Relaxed point defects in ScAl3N4 (Cm)

Each is one defect in a periodic cell, named by the atoms that it adds and removes. Nearby atoms may have rearranged, and its site needn't be the most stable one. Unless it was free, the lattice is the bulk crystal's, which may come from another functional.

One interstitial Zn atom (Al27N36Sc9Zn, charge -4), loosely relaxed in r2SCAN:
73
Lattice="0 -9.6155 0 8.8607 0 4.8887 -8.4851 -4.8078 4.9062" pbc="T T T"
N 0.095 -4.863 1.219
N 0.091 -1.566 1.223
N -0.08 -8.026 1.34
N 2.678 -3.214 1.496
Al 1.675 -4.87 2.205
Al 1.665 -1.576 2.218
Al -1.416 -4.815 2.371
Al -1.419 -1.608 2.377
Al -1.474 -8.02 2.506
Al 1.408 -8.047 2.452
N 2.571 -6.489 2.643
N 2.573 -9.587 2.658
N 4.688 -4.807 3.342
N 4.691 -1.613 3.341
N -1.396 -6.368 3.445
N -4.476 -3.195 3.393
N -1.406 -3.214 3.36
N -1.406 -9.67 3.452
N 4.809 -8.018 3.559
N -4.556 -9.57 3.719
N -4.559 -6.415 3.752
Al -5.426 -11.257 3.942
N 1.027 -11.294 4.01
N 1.044 -4.752 4.002
Al -5.43 -4.718 3.987
N 0.862 -8.024 4.194
Al -5.442 -8.003 4.343
Al 6.265 -4.856 4.342
Al 6.262 -1.563 4.342
Al 0.173 -9.685 4.517
Al 6.362 -8.013 4.497
Al 0.183 -6.359 4.508
Al 0.144 -3.219 4.455
Sc 3.041 -11.086 4.629
Sc 3.002 -8.009 4.566
Sc 3.049 -4.935 4.641
Sc -8.165 -11.31 4.919
Sc -2.839 -9.688 4.922
Sc -8.408 -8.022 4.923
Sc -2.818 -6.352 4.918
Sc -8.184 -4.736 4.918
Sc -2.918 -12.817 4.964
Zn -5.419 -12.737 5.729
N 3.162 -3.206 5.747
N 3.145 -9.554 5.955
N -2.64 -8.02 6.043
N 3.146 -6.473 5.965
N -2.51 -11.212 6.164
N 5.814 -4.854 6.202
N -2.537 -4.818 6.156
N 5.814 -1.557 6.204
N -0.048 -3.213 6.338
N -0.063 -9.609 6.401
N 5.812 -8.007 6.356
N -0.066 -6.415 6.398
Al 4.863 -3.205 6.555
Al 4.822 -9.573 6.771
Al 4.819 -6.44 6.789
Al -0.967 -8.015 6.911
Al -0.863 -11.238 6.997
Al -0.884 -4.791 6.99
Al 1.747 -3.205 6.99
Al 1.704 -9.564 7.129
Al 1.703 -6.448 7.139
Al -4.02 -14.306 7.342
Al -3.998 -11.339 7.346
Al -4.009 -8.016 7.3
N 1.78 -11.209 7.958
N 1.787 -4.804 7.978
N 1.809 -8.007 8.25
N -1.341 -8.016 8.786
N -1.227 -4.804 8.848
N -1.221 -11.228 8.851

One interstitial Zn atom (Al27N36Sc9Zn, charge -3, atomic moments summing to 0.5 μB), loosely relaxed in r2SCAN:
73
Lattice="0 -9.6155 0 8.8607 0 4.8887 -8.4851 -4.8078 4.9062" pbc="T T T"
Sc 0.092 -0.015 0.068
N -0.341 -7.92 1.127
N -0.177 -1.694 1.211
N -0.101 -4.701 1.298
N 2.646 -3.145 1.47
Al 1.487 -7.874 1.988
Al 1.622 -4.746 2.022
Al 1.545 -1.595 1.978
Al -1.492 -11.249 2.491
Al -1.503 -4.777 2.475
Al -1.457 -7.972 2.607
Al 4.576 -6.672 2.594
N 4.542 -4.863 3.362
N -1.342 -9.649 3.473
N -1.422 -3.2 3.52
N 4.772 -1.678 3.465
N -1.427 -6.338 3.552
N -4.673 -12.791 3.765
N 1.01 -7.973 3.809
N 5.062 -7.967 3.844
N -4.678 -6.395 3.819
N 1.175 -1.597 3.827
N -4.547 -9.613 3.902
N 1.187 -4.791 3.888
N 7.122 -0.083 3.944
Al -5.525 -11.185 4.313
Al -5.557 -4.787 4.282
Al 0.291 -9.61 4.391
Al -5.455 -8.016 4.411
Al 0.244 -6.383 4.446
Al 6.168 -4.845 4.397
Al 0.264 -3.185 4.416
Sc 3.121 -8.069 4.558
Al 6.289 -1.719 4.567
Sc 3.123 -1.502 4.687
Al 6.593 -7.913 4.821
Sc 3.067 -4.846 4.818
Sc -8.308 -11.092 4.944
Sc -2.751 -9.669 4.964
Sc -2.889 -12.949 5.092
Sc -2.904 -6.24 5.082
N -6.574 -14.405 5.948
N 3.168 -3.157 5.927
N -6.312 -11.091 6.022
N 3.137 -9.573 6.005
N 3.162 -6.498 5.967
N -2.655 -7.993 6.088
N -2.604 -11.269 6.187
N -2.061 -4.811 6.226
N 0.116 -12.723 6.312
N -0.037 -9.6 6.299
N 0.123 -6.53 6.347
N 5.707 -4.812 6.322
N 5.727 -11.21 6.393
N 5.773 -8.007 6.574
Zn -4.916 -13.844 6.692
Al 4.779 -9.583 6.923
Al -0.95 -8.007 6.897
Al 4.776 -6.443 6.901
Al 4.77 -3.189 6.868
Al -0.881 -11.224 6.965
Al -0.437 -4.821 7.024
Al 1.698 -9.593 7.173
Al 1.803 -6.512 7.203
Al 1.79 -3.122 7.152
Al -4.04 -8.024 7.322
Al -3.011 -14.367 7.817
N 1.649 -4.803 8.049
N 1.794 -11.176 8.139
N 1.826 -8.06 8.285
N -1.258 -11.116 8.818
N -1.405 -8.079 8.764
Sc 0.363 -8.042 9.76

One interstitial Zn atom (Al27N36Sc9Zn, charge -1, atomic moments summing to 0.5 μB), loosely relaxed in r2SCAN:
73
Lattice="0 -9.6155 0 8.8607 0 4.8887 -8.4851 -4.8078 4.9062" pbc="T T T"
N -0.449 -8.012 1.075
N 2.067 -9.546 1.159
N -0.088 -4.747 1.223
N -0.085 -1.672 1.235
N 2.655 -3.206 1.464
Al 1.236 -7.983 1.974
Al 1.635 -4.828 1.985
Al 1.63 -1.596 2.002
Al -1.455 -4.79 2.453
Al -1.467 -1.635 2.452
Al -1.512 -8.022 2.602
Al 5.099 -6.556 2.838
N 4.628 -4.802 3.416
N 4.625 -1.595 3.404
N -1.339 -9.672 3.485
N -1.335 -6.375 3.485
N -1.361 -3.21 3.468
N 1.041 -8.028 3.817
N 1.219 -4.824 3.846
N -4.638 -3.196 3.81
N -4.598 -9.652 3.912
N 4.989 -8.067 3.92
N -4.611 -6.365 3.92
N 1.236 -1.599 3.859
Al -5.577 -11.225 4.289
Al -5.569 -4.784 4.318
Al 0.292 -9.642 4.421
Al -5.45 -8.016 4.429
Al 0.296 -6.406 4.42
Al 0.31 -3.211 4.374
Al 6.208 -4.761 4.485
Al 6.211 -1.674 4.488
Sc 3.087 -7.991 4.645
Sc 3.091 -4.859 4.786
Sc 3.107 -1.576 4.813
Sc -8.392 -11.146 4.899
Al 6.563 -8.021 4.859
Sc -8.387 -4.883 4.92
Sc -2.774 -9.688 4.962
Sc -2.774 -6.368 4.958
Sc -2.799 -12.848 5.05
N -6.415 -11.271 6.003
N 3.129 -9.566 6.005
N 3.149 -6.465 6.018
N 3.176 -3.223 5.981
N -2.644 -8.023 6.097
N -2.424 -11.223 6.182
N -2.314 -4.851 6.15
N 0.02 -9.577 6.322
N 0.066 -6.491 6.323
N 0.088 -3.205 6.285
N 5.723 -11.214 6.356
N 5.734 -4.819 6.368
Zn -4.968 -12.882 6.545
N 5.72 -8.014 6.618
Al -0.739 -11.217 6.947
Al 4.755 -9.602 6.936
Al -0.947 -8.021 6.905
Al 4.768 -6.421 6.947
Al -0.656 -4.843 6.942
Al 4.797 -3.211 6.896
Al 1.721 -9.567 7.193
Al 1.749 -6.477 7.211
Al 1.757 -3.204 7.16
Al -4.053 -8.014 7.308
Al -3.23 -14.328 7.723
N 1.721 -11.206 8.105
N 1.721 -4.824 8.121
N 1.834 -8.025 8.289
N -1.413 -11.16 8.785
N -1.406 -8.022 8.775
N -1.385 -4.9 8.774
Sc 0.381 -8.015 9.768

One interstitial Zn atom (Al27N36Sc9Zn, charge +1, atomic moments summing to 0.7 μB), loosely relaxed in r2SCAN:
73
Lattice="0 -9.6155 0 8.8607 0 4.8887 -8.4851 -4.8078 4.9062" pbc="T T T"
N -0.387 -8.016 1.059
N -0.035 -4.784 1.206
N -0.033 -1.634 1.207
Al 1.256 -8.014 1.952
Al 1.679 -4.83 1.993
Al 1.68 -1.583 1.994
Al -1.414 -4.801 2.431
Al -1.414 -1.613 2.431
Al -1.535 -8.015 2.496
N -1.311 -9.625 3.439
N -1.311 -6.404 3.438
N 4.621 -4.785 3.431
N -1.301 -3.207 3.426
N 4.621 -1.633 3.431
N 4.72 -8.017 3.56
N 1.172 -8.013 3.807
N 1.248 -4.825 3.844
N -4.606 -3.206 3.846
N 1.249 -1.587 3.845
N -4.578 -9.648 3.902
N -4.579 -6.38 3.901
Al -5.548 -11.224 4.315
Al -5.548 -4.805 4.315
Al 0.353 -3.206 4.35
Al 0.323 -9.617 4.391
Al -5.437 -8.015 4.415
Al 0.323 -6.41 4.391
Al 6.205 -4.716 4.513
Al 6.205 -1.701 4.514
Al 6.394 -8.018 4.693
Sc 3.066 -8.015 4.794
Sc 3.093 -4.822 4.823
Sc 3.093 -1.591 4.824
Sc -2.731 -12.824 4.948
Sc -8.432 -11.165 4.881
Sc -2.743 -9.642 4.92
Sc -8.432 -8.016 4.892
Sc -2.744 -6.39 4.92
Sc -8.432 -4.868 4.882
N 3.144 -9.598 6.037
N 3.143 -6.431 6.036
N 3.182 -3.207 6.024
N -6.273 -14.331 6.116
N -6.272 -11.312 6.117
N -2.398 -11.207 6.108
N -2.634 -8.016 6.108
N -2.398 -4.826 6.108
N 0.046 -9.566 6.306
N 0.046 -6.465 6.305
N 0.094 -3.207 6.271
N -5.815 -8.014 6.355
N 5.753 -4.809 6.371
N 5.753 -1.605 6.372
Zn -4.89 -12.823 6.498
N 5.682 -8.014 6.455
Al -0.708 -11.209 6.876
Al 4.776 -9.628 6.937
Al -0.934 -8.016 6.908
Al 4.776 -6.4 6.937
Al -0.708 -4.821 6.875
Al 4.815 -3.207 6.917
Al 1.728 -9.573 7.222
Al 1.728 -6.458 7.221
Al 1.755 -3.208 7.188
Al -4.06 -8.017 7.292
Al -3.222 -11.205 7.712
Al -3.223 -4.828 7.711
N 1.729 -11.208 8.153
N 1.729 -4.822 8.154
N 1.841 -8.015 8.277
N -1.488 -11.181 8.745
N -1.487 -4.854 8.745
N -1.373 -8.016 8.788

One interstitial F atom (Al27FN36Sc9, charge +1), loosely relaxed in r2SCAN:
73
Lattice="0 -9.6155 0 8.8607 0 4.8887 -8.4851 -4.8078 4.9062" pbc="T T T"
Sc 0.032 -6.456 0.026
Sc 0.003 -0.035 0.014
N 0.088 -4.825 1.202
N 0.224 -1.669 1.158
N 0.064 -8.082 1.281
Al 1.78 -4.798 2.023
Al 1.88 -1.594 1.964
Al 1.795 -8.006 2.056
Al -1.489 -8.029 2.259
Al -1.358 -4.851 2.369
N -2.27 -10.325 2.454
Al -0.772 -1.75 2.647
N 4.569 -7.983 3.327
N -1.265 -6.469 3.349
N 4.547 -4.819 3.384
N 4.501 -1.598 3.384
N -1.177 -3.337 3.463
N 1.061 -11.148 3.821
N -4.508 -12.787 3.882
N -4.631 -9.568 3.877
F -0.899 -9.08 3.866
N 1.43 -7.94 3.924
N -4.498 -6.372 3.907
N 1.314 -4.809 3.887
Al 6.153 -7.975 4.338
Al -5.44 -11.204 4.418
Al -5.435 -7.957 4.434
Al 0.386 -6.41 4.378
Al -5.415 -4.777 4.407
Al 6.152 -4.793 4.387
Al 6.138 -1.56 4.371
Al 0.384 -3.295 4.497
Sc -2.743 -9.67 4.7
Al 0.693 -9.466 4.683
Sc 3.037 -1.584 4.836
Sc 3.257 -7.917 4.917
Sc -2.659 -6.413 4.889
Sc 3.13 -4.774 4.883
Sc -2.677 -3.205 4.87
N -2.599 -11.165 6.039
N 3.053 -9.59 6.045
N -2.629 -8.085 6.025
N 3.136 -6.327 6.141
N -2.609 -4.799 6.101
N 3.144 -3.138 6.087
N 5.657 -7.911 6.247
N -5.786 -11.212 6.333
N 5.685 -11.126 6.31
N -0.021 -6.402 6.312
N -5.749 -4.782 6.343
N 5.779 -4.748 6.326
N 0.051 -9.587 6.435
N -5.737 -8.015 6.368
N 0.01 -3.19 6.368
Al -0.925 -11.18 6.927
Al 4.784 -9.544 6.932
Al -0.968 -8.009 6.906
Al 4.815 -6.318 6.94
Al -0.936 -4.799 6.93
Al 4.831 -3.16 6.933
Al -4.046 -11.192 7.238
Al 1.723 -12.797 7.307
Al -4.016 -8.038 7.265
Al 1.69 -6.377 7.286
Al -4.041 -4.786 7.27
Al 1.749 -9.59 7.373
N 1.815 -11.214 8.326
N 1.82 -7.96 8.316
N 1.811 -4.775 8.315
N -1.431 -14.401 8.783
N -1.402 -11.192 8.78
N -1.472 -7.977 8.756
Sc 0.357 -8.049 9.749

One interstitial F atom (Al27FN36Sc9, charge +3), loosely relaxed in r2SCAN:
73
Lattice="0 -9.6155 0 8.8607 0 4.8887 -8.4851 -4.8078 4.9062" pbc="T T T"
N 0.26 -1.595 1.138
N 0.079 -8.017 1.244
N 0.08 -4.775 1.215
Al 1.93 -1.571 1.939
Al 1.794 -7.978 2.038
Al 1.777 -4.779 2.029
N -2.402 -10.809 2.343
Al -1.375 -7.79 2.283
Al -1.345 -4.782 2.391
Al -0.611 -1.753 2.67
N 4.57 -7.974 3.378
N -1.247 -6.367 3.416
N 4.551 -4.808 3.394
N 4.495 -1.6 3.371
N -1.18 -3.268 3.498
F -0.977 -9.273 3.576
N 1.075 -11.151 3.807
N -4.519 -12.796 3.904
N -4.584 -9.574 3.891
N 7.049 -9.61 3.889
N 1.343 -7.937 3.901
N -4.503 -6.376 3.921
N 1.307 -4.787 3.899
Al 6.162 -1.606 4.24
Al -5.437 -11.194 4.43
Al -5.432 -7.967 4.435
Al 6.166 -7.991 4.374
Al 0.384 -6.372 4.421
Al -5.423 -4.787 4.434
Al 6.157 -4.798 4.388
Al 0.398 -3.282 4.541
Al 0.658 -9.478 4.642
Sc -2.716 -9.639 4.769
Sc 3.036 -1.594 4.821
Sc -2.691 -12.819 4.907
Sc -8.436 -11.197 4.908
Sc 3.17 -7.914 4.871
Sc -2.679 -6.391 4.918
Sc 3.128 -4.794 4.871
N 3.029 -9.585 6.018
N -2.618 -8.073 6.039
N -2.613 -11.16 6.057
N 3.174 -6.357 6.133
N -2.602 -4.79 6.13
N 3.129 -3.15 6.082
N 5.661 -11.066 6.237
N -5.783 -11.191 6.344
N -0.004 -6.395 6.334
N 5.787 -4.764 6.35
N -5.733 -14.366 6.357
N 0.009 -12.798 6.39
N 0.012 -9.595 6.38
N -5.736 -8.01 6.357
N 5.761 -7.999 6.372
Al -0.943 -11.19 6.941
Al -0.946 -8.006 6.901
Al -0.923 -4.795 6.939
Al 4.662 -9.496 6.956
Al 4.827 -6.37 6.97
Al 4.697 -3.367 6.996
Al -4.036 -14.377 7.289
Al 1.709 -12.788 7.319
Al -4.051 -11.188 7.262
Al 1.709 -9.588 7.341
Al -4.03 -8.047 7.26
Al 1.715 -6.381 7.291
N 1.831 -11.193 8.308
N 1.83 -7.979 8.302
N 1.832 -4.773 8.304
N -1.443 -8.004 8.747
N -1.406 -11.201 8.802
Sc 0.384 -8.007 9.749
Sc 0.396 -14.405 9.775

One interstitial F atom (Al27FN36Sc9, atomic moments summing to 0.8 μB), loosely relaxed in r2SCAN:
73
Lattice="0 -9.6155 0 8.8607 0 4.8887 -8.4851 -4.8078 4.9062" pbc="T T T"
Sc 0.005 -9.625 0.024
Sc 0.004 -3.195 0.017
N 0.022 -8.022 1.232
N 0.026 -4.791 1.235
N 0.038 -1.602 1.249
Al 1.707 -8.003 2.045
Al 1.715 -4.797 2.035
Al 1.719 -1.609 2.059
Al -1.395 -8.026 2.42
Al 4.338 -6.339 2.399
Al -1.401 -4.805 2.411
Al -1.412 -1.613 2.409
N 4.689 -8.082 3.295
N -1.316 -9.632 3.422
N -1.28 -6.418 3.409
N 4.597 -4.706 3.398
N -1.322 -3.205 3.432
N 4.499 -1.595 3.42
F 3.023 -6.493 3.625
N 1.229 -11.23 3.909
N -4.531 -9.611 3.89
N 7.048 -9.616 3.902
N 1.207 -8.079 3.923
N -4.527 -6.405 3.928
N 7.073 -6.398 3.924
N 1.206 -4.775 3.902
N -4.532 -3.209 3.893
Al -5.459 -11.217 4.362
Al 0.31 -9.64 4.426
Al -5.442 -8.016 4.422
Al 0.345 -6.42 4.413
Al -5.447 -4.801 4.415
Al 6.16 -4.777 4.416
Al 0.313 -3.207 4.42
Al 6.123 -1.601 4.416
Al 6.22 -8.001 4.467
Sc -2.732 -12.8 4.933
Sc -8.426 -11.209 4.934
Sc -2.726 -9.607 4.922
Sc 3.1 -8.022 4.927
Sc -2.696 -6.394 4.899
Sc 3.094 -4.848 4.881
Sc 3.056 -1.631 4.908
N 3.127 -9.638 6.119
N -2.645 -7.983 6.111
N -2.652 -4.804 6.145
N 3.122 -3.233 6.116
N -5.874 -11.206 6.215
N -2.666 -11.201 6.162
N 3.126 -6.446 6.186
N 5.742 -8.017 6.343
N 5.75 -4.815 6.347
N 5.745 -1.61 6.337
N -0.047 -9.616 6.357
N -5.812 -8.003 6.358
N -0.029 -6.404 6.353
N -5.827 -4.806 6.363
N -0.052 -3.203 6.356
Al 4.814 -9.629 6.935
Al -0.963 -8.004 6.942
Al 4.809 -3.219 6.928
Al -0.963 -11.212 6.969
Al 4.817 -6.41 6.96
Al -0.953 -4.806 6.95
Al 1.678 -9.619 7.282
Al -4.078 -7.983 7.296
Al 1.68 -6.419 7.316
Al -4.117 -4.885 7.264
Al 1.68 -3.217 7.278
N 1.786 -11.226 8.259
N 1.797 -8.028 8.315
N 1.791 -4.81 8.316
N -1.422 -7.98 8.801

One interstitial F atom (Al27FN36Sc9, charge +2, atomic moments summing to 0.7 μB), loosely relaxed in r2SCAN:
73
Lattice="0 -9.6155 0 8.8607 0 4.8887 -8.4851 -4.8078 4.9062" pbc="T T T"
N 0.084 -4.793 1.21
N 0.217 -1.616 1.156
N 0.077 -8.031 1.255
Al 1.798 -7.985 2.045
Al 1.781 -4.787 2.027
Al 1.892 -1.576 1.952
Al -1.399 -7.816 2.276
N -2.402 -10.604 2.381
Al -1.353 -4.802 2.383
Al -0.703 -1.771 2.672
N 4.573 -7.976 3.359
N -1.242 -6.384 3.408
N 4.556 -4.812 3.384
N 4.494 -1.603 3.382
N -1.171 -3.315 3.5
F -0.955 -9.17 3.673
N 1.054 -11.149 3.812
N -4.509 -12.793 3.879
N -4.605 -9.571 3.886
N 7.047 -9.612 3.894
N 1.379 -7.938 3.911
N -4.497 -6.376 3.915
N 1.327 -4.799 3.895
Al 6.138 -1.596 4.318
Al -5.433 -11.201 4.417
Al -5.432 -7.964 4.432
Al 6.166 -7.986 4.364
Al 0.398 -6.378 4.411
Al -5.412 -4.779 4.414
Al 6.157 -4.801 4.388
Al 0.397 -3.299 4.527
Al 0.651 -9.471 4.642
Sc -2.735 -9.638 4.736
Sc 3.033 -1.589 4.838
Sc -8.436 -11.215 4.906
Sc 3.205 -7.923 4.893
Sc -2.672 -6.393 4.911
Sc -8.474 -4.805 4.901
Sc 3.142 -4.792 4.879
Sc -2.688 -3.211 4.889
N -2.604 -11.157 6.037
N 3.06 -9.585 6.039
N -2.624 -8.077 6.031
N 3.158 -6.355 6.139
N -2.609 -4.793 6.127
N 3.125 -3.156 6.075
N -5.779 -11.2 6.335
N 5.624 -11.181 6.28
N 5.746 -7.966 6.33
N -0.01 -6.396 6.328
N 5.782 -4.773 6.337
N -5.744 -14.378 6.35
N 0.009 -12.806 6.386
N 0.029 -9.587 6.394
N -5.744 -8.005 6.361
Al -0.932 -11.187 6.928
Al 4.755 -9.55 6.94
Al -0.955 -8.006 6.907
Al -0.931 -4.798 6.944
Al 4.778 -3.243 6.932
Al 4.823 -6.352 6.956
Al -4.043 -11.188 7.249
Al 1.72 -12.798 7.311
Al 1.737 -9.585 7.348
Al -4.028 -8.04 7.263
Al 1.706 -6.38 7.292
Al -4.042 -4.775 7.287
N 1.828 -11.202 8.308
N 1.823 -7.971 8.311
N 1.823 -4.778 8.313
N -1.4 -11.2 8.786
N -1.456 -7.994 8.753
Sc 0.37 -8.019 9.752

One interstitial F atom (Al60FN80Sc20, charge -1), loosely relaxed in r2SCAN:
161
Lattice="-0.3756 -8.0129 -9.7949 0.3756 -8.0129 9.7949 -11.5639 -6.4103 0.0116" pbc="T T T"
N -6.132 -11.219 -8.547
N -3.484 -9.623 -8.357
Al -10.211 -12.82 -7.761
Al -4.434 -11.22 -7.749
Al -1.769 -9.628 -7.412
Al -7.596 -11.219 -7.338
N -7.344 -12.909 -6.387
N -1.647 -11.225 -6.398
N -7.345 -9.528 -6.388
N -1.677 -8.037 -6.398
F -9.049 -11.218 -6.187
N -10.685 -16.041 -5.901
N -10.76 -12.886 -5.895
N -4.878 -11.219 -5.888
N -4.867 -7.988 -5.901
Al -11.59 -17.635 -5.39
Al -11.619 -14.453 -5.38
Al -5.778 -12.842 -5.384
Al -11.597 -11.218 -5.389
Al -5.781 -9.596 -5.384
Sc -8.855 -16.012 -4.905
Sc -8.854 -12.8 -4.915
Sc -3.061 -11.221 -4.89
Sc -8.854 -9.635 -4.915
Sc -3.068 -8.007 -4.882
N -8.795 -17.619 -3.692
N -8.803 -14.424 -3.675
N -3.007 -12.822 -3.67
N -3.016 -9.618 -3.672
N -8.803 -8.012 -3.675
N -3.016 -6.4 -3.666
N -8.784 -11.218 -3.616
N -6.168 -16.018 -3.458
N -0.398 -11.215 -3.471
N -0.405 -8.024 -3.45
N -6.169 -6.416 -3.46
N -0.392 -4.806 -3.452
N -6.157 -12.825 -3.443
N -6.159 -9.613 -3.442
Al -7.118 -14.418 -2.867
Al -1.318 -12.82 -2.856
Al -1.332 -9.619 -2.856
Al -7.118 -8.019 -2.865
Al -1.325 -6.408 -2.862
Al -1.329 -3.203 -2.864
Al -7.1 -11.219 -2.848
Al -10.241 -17.619 -2.525
Al -4.459 -16.025 -2.496
Al -10.239 -14.422 -2.507
Al -4.448 -12.823 -2.501
Al -10.235 -11.217 -2.491
Al -4.451 -9.618 -2.499
Al -10.238 -8.015 -2.507
Al -4.461 -6.407 -2.5
N -10.147 -19.231 -1.553
N -10.134 -16.028 -1.495
N -4.337 -14.422 -1.489
N -10.137 -12.825 -1.479
N -4.338 -11.221 -1.488
N -10.136 -9.611 -1.478
N -4.344 -8.011 -1.494
N -4.363 -4.805 -1.483
N -7.595 -17.623 -1.03
N -1.825 -16.028 -1.001
N -7.602 -14.425 -1.007
N -1.789 -12.821 -0.998
N -7.589 -11.219 -0.984
N -1.818 -9.617 -1.003
N -7.606 -8.011 -1.007
N -1.821 -6.406 -1.007
N -1.827 -3.206 -1.009
Al -8.523 -19.231 -0.555
Al -8.511 -16.031 -0.493
Al -2.717 -14.415 -0.484
Al -8.508 -12.821 -0.489
Al -2.716 -11.226 -0.485
Al -8.508 -9.616 -0.487
Al -2.727 -8.012 -0.494
Al -8.515 -6.405 -0.493
Al -2.738 -4.807 -0.489
Sc -11.508 -19.23 0.013
Sc -5.794 -17.631 0.019
Sc -11.558 -16.021 0.003
Sc -5.773 -14.415 -0.008
Sc -5.763 -11.219 0.007
Sc -5.779 -8.02 -0.009
Sc -11.563 -6.417 0.004
Sc 0.001 -6.409 -0.002
Sc -5.797 -4.805 0.017
Sc -0.004 -3.206 -0.004
N -5.707 -16.009 1.208
N -11.505 -14.422 1.228
N 0.038 -14.434 1.208
N -5.715 -12.82 1.223
N -11.502 -11.217 1.228
N 0.037 -11.207 1.21
N -5.715 -9.615 1.221
N -11.509 -8.017 1.228
N -5.709 -6.426 1.207
N -8.944 -19.231 1.293
N -8.875 -16.022 1.444
N -3.092 -14.422 1.443
N -8.879 -12.821 1.444
N -3.098 -11.217 1.444
N -8.878 -9.615 1.446
N -3.095 -8.012 1.433
N -8.877 -6.416 1.444
N -3.103 -4.804 1.442
Al -9.835 -17.63 2.035
Al -4.025 -16.021 2.037
Al -9.816 -14.425 2.04
Al -4.026 -12.822 2.036
Al -9.812 -11.217 2.037
Al -4.027 -9.614 2.036
Al -9.818 -8.013 2.04
Al -4.028 -6.414 2.034
Al -7.14 -16.002 2.392
Al -1.38 -14.431 2.399
Al -7.159 -12.815 2.389
Al -1.382 -11.209 2.399
Al -7.157 -9.621 2.39
Al -1.386 -8.006 2.383
Al -7.142 -6.434 2.392
Al -1.384 -4.806 2.384
N -7.046 -14.402 3.403
N -1.287 -12.82 3.399
N -7.052 -11.218 3.401
N -1.308 -9.593 3.403
N -7.044 -8.032 3.403
N -1.269 -6.405 3.393
N -10.385 -17.563 3.9
N -10.31 -14.411 3.894
N -4.518 -12.815 3.89
N -10.299 -11.218 3.892
N -4.525 -9.621 3.889
N -4.48 -6.434 3.895
Al -11.246 -15.997 4.418
Al -5.426 -14.418 4.403
Al -11.213 -12.815 4.403
Al -5.433 -11.219 4.402
Al -5.424 -8.014 4.404
Sc -8.481 -14.437 4.89
Sc -2.701 -12.819 4.902
Sc -8.476 -11.217 4.896
Sc -2.714 -9.615 4.906
Sc -2.674 -6.415 4.909
N -8.423 -12.83 6.102
N -2.646 -11.219 6.125
N -2.645 -8.018 6.128
N -5.802 -11.219 6.333
N -0.028 -9.605 6.347
N -0.027 -6.416 6.323
Al -6.735 -12.831 6.919
Al -6.732 -9.605 6.921
Al -0.96 -8.015 6.941
Al -9.868 -12.831 7.27
Al -4.09 -11.219 7.294
N -9.762 -14.421 8.301
N -3.989 -9.619 8.31
N -7.222 -12.827 8.763
Al -2.364 -9.618 9.304

One interstitial S atom (Al27N36SSc9, charge -2), loosely relaxed in r2SCAN:
73
Lattice="0 -9.6155 0 8.8607 0 4.8887 -8.4851 -4.8078 4.9062" pbc="T T T"
N -0.16 -8.09 1.198
N -0.162 -4.74 1.196
N 0.062 -1.607 1.318
N 2.662 -9.581 1.468
Al 1.618 -7.938 1.967
Al 1.617 -4.886 1.967
Al 1.758 -1.606 2.098
Al -1.433 -11.221 2.425
Al -1.422 -8.036 2.51
Al -1.422 -4.79 2.51
S 3.113 -6.412 2.783
Al 5.235 -6.412 2.943
N 4.512 -1.604 3.4
N -1.369 -9.661 3.479
N -1.329 -6.413 3.469
N -1.368 -3.164 3.48
N 4.826 -8.22 3.612
N 4.826 -4.604 3.612
N -4.579 -12.792 3.863
N 1.238 -11.22 3.944
N -4.576 -9.646 3.862
N 1.075 -8.055 3.87
N -4.557 -6.411 3.92
N 6.974 -6.413 3.892
N 1.078 -4.77 3.87
Al -5.623 -11.218 4.148
Al 0.278 -9.627 4.421
Al -5.443 -8.037 4.421
Al 0.296 -6.412 4.429
Al -5.444 -4.788 4.423
Al 0.28 -3.198 4.42
Al 6.149 -1.604 4.397
Al 6.334 -8.145 4.629
Al 6.334 -4.68 4.628
Sc 3.078 -7.955 4.724
Sc 3.08 -4.866 4.725
Sc -8.418 -11.223 4.918
Sc 3.088 -11.22 4.921
Sc -8.41 -7.962 4.935
Sc -2.748 -6.413 4.931
Sc -8.411 -4.868 4.937
Sc -2.783 -12.77 4.975
Sc -2.783 -9.67 4.976
N -6.563 -11.221 5.663
N 3.151 -9.554 6.046
N 3.149 -3.27 6.047
N -2.649 -8.02 6.131
N 3.137 -6.411 6.081
N -2.648 -4.805 6.131
N -2.446 -11.221 6.197
N -0.021 -9.549 6.327
N -0.022 -3.275 6.325
N 5.736 -1.606 6.317
N -5.825 -8.053 6.371
N -0.017 -6.412 6.358
N 5.768 -8.011 6.464
N 5.769 -4.811 6.465
Al 4.798 -9.593 6.913
Al -0.952 -7.997 6.947
Al 4.794 -6.411 6.941
Al -0.952 -4.827 6.947
Al 4.795 -3.231 6.914
Al -0.714 -11.22 6.965
Al 1.693 -9.544 7.174
Al 1.691 -3.28 7.174
Al 1.721 -6.412 7.264
Al -4.048 -14.408 7.35
Al -4.048 -8.032 7.35
N 1.622 -11.218 7.964
N 1.831 -8.012 8.282
N 1.831 -4.81 8.283
N -1.319 -7.93 8.817
N -1.318 -4.893 8.818
